Relaxed structures from a DFT study of Al(Me-amd)I adsorbed on Al/Co-terminated CoAl(110)

They can include metastable forms and reference structures, such as a clean host or a free molecule. Learned potentials proposed many of the starting structures, and made any amorphous part.

A slab (Al33C4Co32H9IN2), relaxed in rev-vdW-DF2 with the first 32 atoms held:
81
Lattice="9.8332 0 0 -3.2777 9.2708 0 0 0 25" pbc="T T F"
Al 0 0 6
Co 2.458 0 6
Al 4.917 0 6
Co 7.375 0 6
Co -0.819 2.318 6
Al 1.639 2.318 6
Co 4.097 2.318 6
Al 6.555 2.318 6
Al -1.639 4.635 6
Co 0.819 4.635 6
Al 3.278 4.635 6
Co 5.736 4.635 6
Co -2.458 6.953 6
Al 0 6.953 6
Co 2.458 6.953 6
Al 4.917 6.953 6
Co 0.819 1.159 8.007
Al 3.278 1.159 8.007
Co 5.736 1.159 8.007
Al 8.194 1.159 8.007
Al 0 3.477 8.007
Co 2.458 3.477 8.007
Al 4.917 3.477 8.007
Co 7.375 3.477 8.007
Co -0.819 5.794 8.007
Al 1.639 5.794 8.007
Co 4.097 5.794 8.007
Al 6.555 5.794 8.007
Al -1.639 8.112 8.007
Co 0.819 8.112 8.007
Al 3.278 8.112 8.007
Co 5.736 8.112 8.007
Al 0.01 0.007 10.016
Al 4.926 0.017 10.005
Co 7.385 0.005 9.991
Al 1.636 2.306 10.017
Co 4.096 2.319 10.002
Al 6.557 2.322 10.024
Co 9.011 2.32 9.993
Co 0.818 4.624 9.99
Al 3.277 4.634 10.036
Co 5.717 4.649 10.015
Al 8.19 4.632 10.024
Al -0.013 6.939 10.005
Co 2.46 6.952 9.993
Al 4.918 6.954 10.037
Co 7.373 6.953 10.002
Co -0.804 9.26 9.999
Co 2.443 3.437 11.938
Co 0.833 8.102 11.926
Co 5.768 8.141 11.938
Co 0.822 1.157 11.951
Co 5.748 1.161 11.953
Co 7.375 3.477 11.952
Co -0.818 5.782 11.953
Al 1.625 5.789 12.037
Co 4.114 5.779 12.027
Al 3.278 8.125 12.04
Al 3.276 1.128 12.146
Al 8.205 1.174 12.149
Al -0.01 3.461 12.149
Al 4.926 3.455 12.122
Al 6.576 5.794 12.123
Al -1.611 8.124 12.144
Al 1.086 7.896 14.144
I 3.517 6.168 14.566
H 5.73 1.489 15.179
H -1.208 5.688 15.178
N -0.057 7.361 15.598
N 1.227 9.142 15.606
C -1.14 6.471 15.947
C 5.022 1.173 15.96
H 4.232 1.943 16.018
H -2.117 6.985 15.982
C 0.238 8.5 16.24
H 5.566 1.155 16.922
H -0.971 5.977 16.921
H 1.847 0.213 17.121
C -0.491 9.006 17.442
H 3.38 0.478 17.987
H -0.753 8.179 18.115

A slab (Al33C4Co32H9IN2), relaxed in rev-vdW-DF2 with the first 32 atoms held:
81
Lattice="9.8332 0 0 -3.2777 9.2708 0 0 0 25" pbc="T T F"
Al 0 0 6
Co 2.458 0 6
Al 4.917 0 6
Co 7.375 0 6
Co -0.819 2.318 6
Al 1.639 2.318 6
Co 4.097 2.318 6
Al 6.555 2.318 6
Al -1.639 4.635 6
Co 0.819 4.635 6
Al 3.278 4.635 6
Co 5.736 4.635 6
Co -2.458 6.953 6
Al 0 6.953 6
Co 2.458 6.953 6
Al 4.917 6.953 6
Co 0.819 1.159 8.007
Al 3.278 1.159 8.007
Co 5.736 1.159 8.007
Al 8.194 1.159 8.007
Al 0 3.477 8.007
Co 2.458 3.477 8.007
Al 4.917 3.477 8.007
Co 7.375 3.477 8.007
Co -0.819 5.794 8.007
Al 1.639 5.794 8.007
Co 4.097 5.794 8.007
Al 6.555 5.794 8.007
Al -1.639 8.112 8.007
Co 0.819 8.112 8.007
Al 3.278 8.112 8.007
Co 5.736 8.112 8.007
Al 0.009 0.017 10.005
Co 2.469 0.006 9.991
Al 4.927 0.007 10.017
Co -0.82 2.319 10.002
Al 1.641 2.322 10.024
Co 4.095 2.319 9.993
Al 6.552 2.305 10.016
Al -1.639 4.634 10.037
Co 0.801 4.649 10.015
Al 3.274 4.632 10.024
Co 5.734 4.624 9.99
Al 4.904 6.939 10.005
Co -2.456 6.952 9.993
Al 0.001 6.954 10.037
Co 2.457 6.953 10.002
Co 4.112 9.26 9.999
Co 7.358 3.436 11.938
Co 0.851 8.14 11.938
Co 5.749 8.101 11.926
Co 0.832 1.162 11.953
Co 5.739 1.157 11.951
Co 2.457 3.476 11.952
Co -0.8 5.782 12.027
Co 4.099 5.783 11.953
Al 6.543 5.788 12.038
Al -1.64 8.127 12.04
Al 8.192 1.128 12.145
Al 3.289 1.174 12.149
Al 0.007 3.457 12.123
Al 4.906 3.461 12.149
Al 1.661 5.793 12.122
Al 3.305 8.125 12.145
Al 6.006 7.903 14.144
I -1.378 6.201 14.567
H 0.761 1.521 15.189
H 3.757 5.649 15.17
N 4.873 7.344 15.596
N 6.119 9.152 15.607
C 3.812 6.427 15.945
C 0.046 1.197 15.96
H 9.072 1.95 15.996
H 2.824 6.92 15.988
C 5.143 8.488 16.239
H 0.572 1.198 16.931
H 3.998 5.93 16.913
H 6.72 0.148 17.119
C 4.401 8.977 17.439
H 8.247 0.474 17.977
H 4.17 8.147 18.119

A slab (Al33C4Co32H9IN2), relaxed in rev-vdW-DF2 with the first 32 atoms held:
81
Lattice="9.8332 0 0 -3.2777 9.2708 0 0 0 25" pbc="T T F"
Al 0 0 6
Co 2.458 0 6
Al 4.917 0 6
Co 7.375 0 6
Co -0.819 2.318 6
Al 1.639 2.318 6
Co 4.097 2.318 6
Al 6.555 2.318 6
Al -1.639 4.635 6
Co 0.819 4.635 6
Al 3.278 4.635 6
Co 5.736 4.635 6
Co -2.458 6.953 6
Al 0 6.953 6
Co 2.458 6.953 6
Al 4.917 6.953 6
Co 0.819 1.159 8.007
Al 3.278 1.159 8.007
Co 5.736 1.159 8.007
Al 8.194 1.159 8.007
Al 0 3.477 8.007
Co 2.458 3.477 8.007
Al 4.917 3.477 8.007
Co 7.375 3.477 8.007
Co -0.819 5.794 8.007
Al 1.639 5.794 8.007
Co 4.097 5.794 8.007
Al 6.555 5.794 8.007
Al -1.639 8.112 8.007
Co 0.819 8.112 8.007
Al 3.278 8.112 8.007
Co 5.736 8.112 8.007
Co 2.446 0.007 10.012
Al 4.92 0 10.016
Co -0.809 2.308 10.012
Al 1.63 2.305 10.037
Co 4.092 2.325 9.987
Al 6.554 2.316 10.015
Al -1.64 4.638 10.015
Co 0.828 4.633 9.986
Co 5.738 4.636 9.997
Al 3.29 4.653 10.003
Al -0.001 6.951 10.015
Co 2.458 6.955 9.997
Al 4.915 6.95 10.023
Co 7.368 6.955 9.995
Co 4.101 9.265 9.995
Al 6.554 9.269 10.046
Co 5.743 1.154 11.939
Co 2.474 3.499 11.934
Co 7.374 3.474 11.938
Co -0.827 5.799 11.938
Co 0.817 8.111 11.938
Co 4.098 5.795 11.953
Co 5.718 8.087 11.951
Co 0.815 1.154 12.063
Al 3.311 1.171 12.093
Al 8.173 1.16 12.108
Al 0 3.512 12.091
Al 4.912 3.464 12.121
Al 1.629 5.786 12.12
Al 6.554 5.78 12.148
Al -1.63 8.092 12.107
Al 3.265 8.106 12.149
Al 2.424 3.453 14.196
I 0.869 1.219 14.739
H 5.416 2.274 15.235
H 0.197 5.794 15.188
N 3.803 3.549 15.542
N 1.984 4.786 15.521
H 5.898 3.931 15.644
H 1.539 6.869 15.621
C 1.088 5.881 15.825
C 5.155 3.141 15.857
C 3.192 4.617 16.074
H 4.394 6.308 16.531
H 5.256 2.842 16.915
H 0.756 5.859 16.878
C 3.813 5.54 17.07
H 4.503 5.003 17.733
H 3.051 6.053 17.67

A slab (Al33C4Co32H9IN2), relaxed in rev-vdW-DF2 with the first 32 atoms held:
81
Lattice="9.8332 0 0 -3.2777 9.2708 0 0 0 25" pbc="T T F"
Al 0 0 6
Co 2.458 0 6
Al 4.917 0 6
Co 7.375 0 6
Co -0.819 2.318 6
Al 1.639 2.318 6
Co 4.097 2.318 6
Al 6.555 2.318 6
Al -1.639 4.635 6
Co 0.819 4.635 6
Al 3.278 4.635 6
Co 5.736 4.635 6
Co -2.458 6.953 6
Al 0 6.953 6
Co 2.458 6.953 6
Al 4.917 6.953 6
Co 0.819 1.159 8.007
Al 3.278 1.159 8.007
Co 5.736 1.159 8.007
Al 8.194 1.159 8.007
Al 0 3.477 8.007
Co 2.458 3.477 8.007
Al 4.917 3.477 8.007
Co 7.375 3.477 8.007
Co -0.819 5.794 8.007
Al 1.639 5.794 8.007
Co 4.097 5.794 8.007
Al 6.555 5.794 8.007
Al -1.639 8.112 8.007
Co 0.819 8.112 8.007
Al 3.278 8.112 8.007
Co 5.736 8.112 8.007
Co 2.45 0.003 9.987
Co 7.373 0 9.997
Co -0.814 2.311 9.987
Al 1.648 2.33 10.037
Co 4.087 2.327 10.012
Al 6.557 2.32 10.015
Co 0.832 4.629 10.012
Al 3.279 4.637 10.046
Co 5.732 4.641 9.995
Al 8.191 4.636 10.016
Co -2.458 6.951 9.997
Al 0.001 6.955 10.015
Co 2.465 6.951 9.995
Al 4.919 6.956 10.023
Al 1.64 9.268 10.016
Al 6.543 9.254 10.003
Co 0.804 1.138 11.934
Co 5.737 1.162 11.938
Co 7.368 3.482 11.939
Co -0.817 5.796 11.938
Co 0.826 8.107 11.939
Co 4.114 5.819 11.951
Co 5.736 8.112 11.953
Al 3.278 1.123 12.091
Al 8.199 1.172 12.122
Al -0.034 3.465 12.092
Co 2.463 3.483 12.063
Al 4.938 3.475 12.107
Al 1.63 5.814 12.107
Al 6.568 5.801 12.149
Al -1.629 8.121 12.122
Al 3.279 8.126 12.149
Al 0.851 1.202 14.195
I 2.421 3.427 14.738
H 7.71 2.443 15.21
H -0.244 8.104 15.213
N 9.3 1.144 15.538
N -2.01 9.151 15.537
H 7.199 0.807 15.667
H -1.607 7.061 15.661
C 7.959 1.587 15.853
C -1.136 8.042 15.853
C 0.062 0.077 16.088
H 5.413 7.669 16.582
H 7.873 1.916 16.904
H -0.801 8.07 16.905
C 5.988 8.453 17.105
H 6.745 7.959 17.725
H 5.292 9.007 17.746

A slab (Al33C4Co32H9IN2), relaxed in rev-vdW-DF2 with the first 32 atoms held:
81
Lattice="9.8332 0 0 -3.2777 9.2708 0 0 0 25" pbc="T T F"
Al 0 0 6
Co 2.458 0 6
Al 4.917 0 6
Co 7.375 0 6
Co -0.819 2.318 6
Al 1.639 2.318 6
Co 4.097 2.318 6
Al 6.555 2.318 6
Al -1.639 4.635 6
Co 0.819 4.635 6
Al 3.278 4.635 6
Co 5.736 4.635 6
Co -2.458 6.953 6
Al 0 6.953 6
Co 2.458 6.953 6
Al 4.917 6.953 6
Co 0.819 1.159 8.007
Al 3.278 1.159 8.007
Co 5.736 1.159 8.007
Al 8.194 1.159 8.007
Al 0 3.477 8.007
Co 2.458 3.477 8.007
Al 4.917 3.477 8.007
Co 7.375 3.477 8.007
Co -0.819 5.794 8.007
Al 1.639 5.794 8.007
Co 4.097 5.794 8.007
Al 6.555 5.794 8.007
Al -1.639 8.112 8.007
Co 0.819 8.112 8.007
Al 3.278 8.112 8.007
Co 5.736 8.112 8.007
Co 2.456 0 9.997
Co 7.366 0.003 9.987
Al 1.64 2.32 10.015
Co 4.103 2.311 9.987
Al 6.564 2.33 10.037
Co 9.003 2.327 10.012
Al -1.638 4.637 10.046
Co 0.815 4.641 9.995
Al 3.274 4.636 10.016
Co 5.748 4.629 10.012
Co -2.452 6.951 9.995
Al 0.002 6.956 10.023
Co 2.458 6.951 9.997
Al 4.918 6.955 10.015
Al -3.276 9.268 10.016
Al 1.627 9.254 10.003
Co 5.72 1.137 11.934
Co 0.82 1.162 11.938
Co 2.451 3.482 11.939
Co 4.1 5.796 11.938
Co 5.743 8.107 11.938
Co -0.802 5.819 11.952
Co 0.819 8.111 11.953
Al 8.194 1.123 12.092
Al 3.282 1.172 12.121
Al 0.021 3.475 12.108
Al 4.883 3.464 12.092
Co 7.379 3.482 12.064
Al 1.651 5.8 12.149
Al 6.547 5.814 12.107
Al -1.637 8.126 12.148
Al 3.288 8.12 12.121
Al 5.761 1.191 14.196
I 7.328 3.416 14.739
H 2.779 2.416 15.213
H 4.666 8.087 15.203
N 4.37 1.117 15.532
N 2.896 9.127 15.528
H 2.269 0.768 15.627
H 3.303 7.036 15.625
C 3.023 1.547 15.84
C 3.77 8.015 15.835
C 4.962 0.041 16.07
H 0.47 7.626 16.512
H 2.922 1.853 16.896
H 4.096 8.029 16.889
C 1.044 8.395 17.059
H 1.795 7.881 17.672
H 0.345 8.935 17.709

A slab (Al33C4Co32H9IN2), relaxed in rev-vdW-DF2 with the first 32 atoms held:
81
Lattice="9.8332 0 0 -3.2777 9.2708 0 0 0 25" pbc="T T F"
Al 0 0 6
Co 2.458 0 6
Al 4.917 0 6
Co 7.375 0 6
Co -0.819 2.318 6
Al 1.639 2.318 6
Co 4.097 2.318 6
Al 6.555 2.318 6
Al -1.639 4.635 6
Co 0.819 4.635 6
Al 3.278 4.635 6
Co 5.736 4.635 6
Co -2.458 6.953 6
Al 0 6.953 6
Co 2.458 6.953 6
Al 4.917 6.953 6
Co 0.819 1.159 8.007
Al 3.278 1.159 8.007
Co 5.736 1.159 8.007
Al 8.194 1.159 8.007
Al 0 3.477 8.007
Co 2.458 3.477 8.007
Al 4.917 3.477 8.007
Co 7.375 3.477 8.007
Co -0.819 5.794 8.007
Al 1.639 5.794 8.007
Co 4.097 5.794 8.007
Al 6.555 5.794 8.007
Al -1.639 8.112 8.007
Co 0.819 8.112 8.007
Al 3.278 8.112 8.007
Co 5.736 8.112 8.007
Co 2.441 0.005 10
Al 4.907 0.005 10.004
Co -0.809 2.303 10
Al 1.636 2.313 10.046
Co 4.089 2.324 10.001
Al 6.545 2.329 10.009
Al -1.631 4.628 10.004
Co 0.828 4.63 10.001
Al 3.274 4.63 10.009
Co 5.728 4.645 9.989
Al 0.014 6.947 10.009
Co 2.47 6.948 9.989
Al 4.926 6.966 10.043
Co 7.371 6.961 10.004
Co 4.106 9.27 10.004
Al 6.548 9.261 10.045
Co 5.707 1.174 11.933
Co 7.386 3.483 11.923
Co -0.796 5.772 11.933
Co 0.821 8.125 11.923
Co 0.784 1.109 12.016
Co 2.477 3.503 11.956
Co 4.095 5.791 11.963
Al 3.271 1.16 12.12
Al 8.114 1.206 12.076
Al 0.003 3.471 12.12
Al 6.593 5.762 12.055
Al -1.568 8.052 12.075
Al 3.235 8.137 12.055
Co 5.733 8.108 12.131
Al 4.939 3.501 12.163
Al 1.654 5.824 12.163
Al 4.675 6.615 13.992
I 0.067 0.092 14.297
H 7.22 4.785 15.202
H 2.133 8.463 15.225
N 5.617 6.045 15.582
N 3.83 7.32 15.578
C 6.761 5.301 16.057
C 2.772 8.169 16.07
C 4.753 6.725 16.344
H 7.531 5.959 16.498
H 3.163 9.096 16.53
H 6.483 4.535 16.801
H 2.135 7.655 16.812
C 4.797 6.837 17.834
H 4.934 7.89 18.123
H 5.611 6.242 18.262
H 3.841 6.506 18.267

A slab (Al33C4Co32H9IN2), relaxed in rev-vdW-DF2 with the first 32 atoms held:
81
Lattice="9.8332 0 0 -3.2777 9.2708 0 0 0 25" pbc="T T F"
Al 0 0 6
Co 2.458 0 6
Al 4.917 0 6
Co 7.375 0 6
Co -0.819 2.318 6
Al 1.639 2.318 6
Co 4.097 2.318 6
Al 6.555 2.318 6
Al -1.639 4.635 6
Co 0.819 4.635 6
Al 3.278 4.635 6
Co 5.736 4.635 6
Co -2.458 6.953 6
Al 0 6.953 6
Co 2.458 6.953 6
Al 4.917 6.953 6
Co 0.819 1.159 8.007
Al 3.278 1.159 8.007
Co 5.736 1.159 8.007
Al 8.194 1.159 8.007
Al 0 3.477 8.007
Co 2.458 3.477 8.007
Al 4.917 3.477 8.007
Co 7.375 3.477 8.007
Co -0.819 5.794 8.007
Al 1.639 5.794 8.007
Co 4.097 5.794 8.007
Al 6.555 5.794 8.007
Al -1.639 8.112 8.007
Co 0.819 8.112 8.007
Al 3.278 8.112 8.007
Co 5.736 8.112 8.007
Al 4.921 0.005 10.009
Co 7.367 0.005 10.001
Al 9.825 0.007 10.004
Al 1.649 2.306 10.009
Co 4.105 2.312 10.001
Al 6.558 2.321 10.045
Co 9.003 2.332 10
Al -1.632 4.646 10.045
Co 0.811 4.636 10.004
Al 3.287 4.63 10.004
Co 5.753 4.63 10
Co -2.454 6.945 10.004
Al -0.009 6.94 10.044
Co 2.447 6.958 9.99
Al 4.903 6.959 10.009
Co -0.811 9.261 9.99
Co 0.808 1.152 11.923
Co 2.487 3.462 11.933
Co 4.095 5.781 11.923
Co 5.713 8.134 11.933
Co 5.717 1.132 11.956
Co 7.41 3.525 12.015
Co 0.822 8.116 11.964
Al 8.191 1.164 12.119
Al 0.08 3.429 12.075
Al 4.923 3.475 12.119
Co -0.817 5.797 12.13
Al 1.681 5.769 12.055
Al 6.485 5.854 12.075
Al -1.676 8.143 12.056
Al 3.255 1.135 12.163
Al 3.262 8.082 12.163
Al 0.25 7.3 13.995
I 8.124 4.536 14.295
H 2.777 5.428 15.217
H -2.337 9.071 15.219
N 1.076 6.561 15.577
N -0.721 7.822 15.585
C 2.11 5.674 16.055
C -1.91 8.497 16.053
C 0.117 7.103 16.339
H 1.697 4.724 16.441
H -2.684 7.787 16.396
H 2.721 6.137 16.849
H -1.693 9.205 16.872
C -0.003 6.886 17.812
H -0.343 5.855 18.003
H 0.975 7.001 18.3
H -0.721 7.578 18.267
